Relaxed point defects in HgMgO2 (R-3m)

Each is one defect in a periodic cell, named by the atoms that it adds and removes. Nearby atoms may have rearranged, and its site needn't be the most stable one. Unless it was free, the lattice is the bulk crystal's, which may come from another functional.

Li in place of one Mg atom (Hg16LiMg15O32, charge +1), loosely relaxed in r2SCAN:
64
Lattice="6.3986 -3.6942 -6.0138 0 7.3885 -6.0138 6.3986 3.6942 6.0138" pbc="T T T"
O 6.414 3.646 -10.024
Mg 8.014 2.773 -8.97
Mg 6.397 5.498 -9.038
O 4.783 4.617 -8.072
O 7.988 4.617 -8.013
O 6.406 1.855 -7.732
Hg 4.729 4.696 -6.093
Hg 8.025 -0.866 -6.007
Hg 8.013 4.617 -6.022
Hg 6.403 7.334 -5.981
Hg 9.627 7.355 -6.044
Hg 6.185 2.079 -5.717
O 4.794 -0.988 -4.071
O 4.686 4.714 -4.121
O 9.585 7.374 -4.054
O 7.925 -0.838 -4.015
O 3.175 1.793 -4.049
O 9.508 1.847 -4.029
O 1.529 4.642 -3.979
O 8.069 4.642 -4.045
O 11.242 4.618 -4.009
O 3.18 7.416 -3.99
O 6.406 7.39 -4.002
O 6.126 2.063 -3.506
Mg 3.16 3.727 -3.169
Mg 9.57 -1.85 -3.037
Mg 4.648 0.666 -3.01
Mg 0.011 3.67 -2.976
Mg 9.604 3.7 -3.016
Li 6.588 3.993 -2.999
Mg 4.802 6.471 -3.003
Mg 7.995 6.459 -3.006
Mg 11.184 6.461 -3.011
Mg 6.401 9.221 -3.005
Mg 9.558 9.17 -3.009
Mg 8.045 0.906 -2.846
O 5.118 2.652 -2.506
O 6.36 -0.045 -1.966
O 9.654 -0.044 -2.034
O 1.711 2.754 -1.987
O 11.228 2.767 -2.03
O 3.245 5.467 -1.997
O 9.598 5.549 -2.014
O 6.386 5.619 -1.965
O 7.993 8.297 -1.96
O 4.776 8.351 -2.01
O 3.144 -0.034 -1.949
O 8.136 2.725 -1.899
Hg 5.094 2.696 -0.296
Hg 11.23 2.761 -0.052
Hg 3.173 0.028 0.045
Hg 3.175 5.494 -0.007
Hg 9.55 5.517 -0.035
Hg 6.39 5.557 0.013
Hg 4.8 8.317 -0.003
Hg 7.953 8.321 0.031
Hg 6.386 11.063 0
Hg 8.095 2.753 0.075
O 4.798 2.779 1.718
O 6.402 5.532 2.003
O 8.001 2.756 2.054
Mg 4.791 4.632 2.955
Mg 7.959 4.597 3.025
O 6.348 3.684 4.011
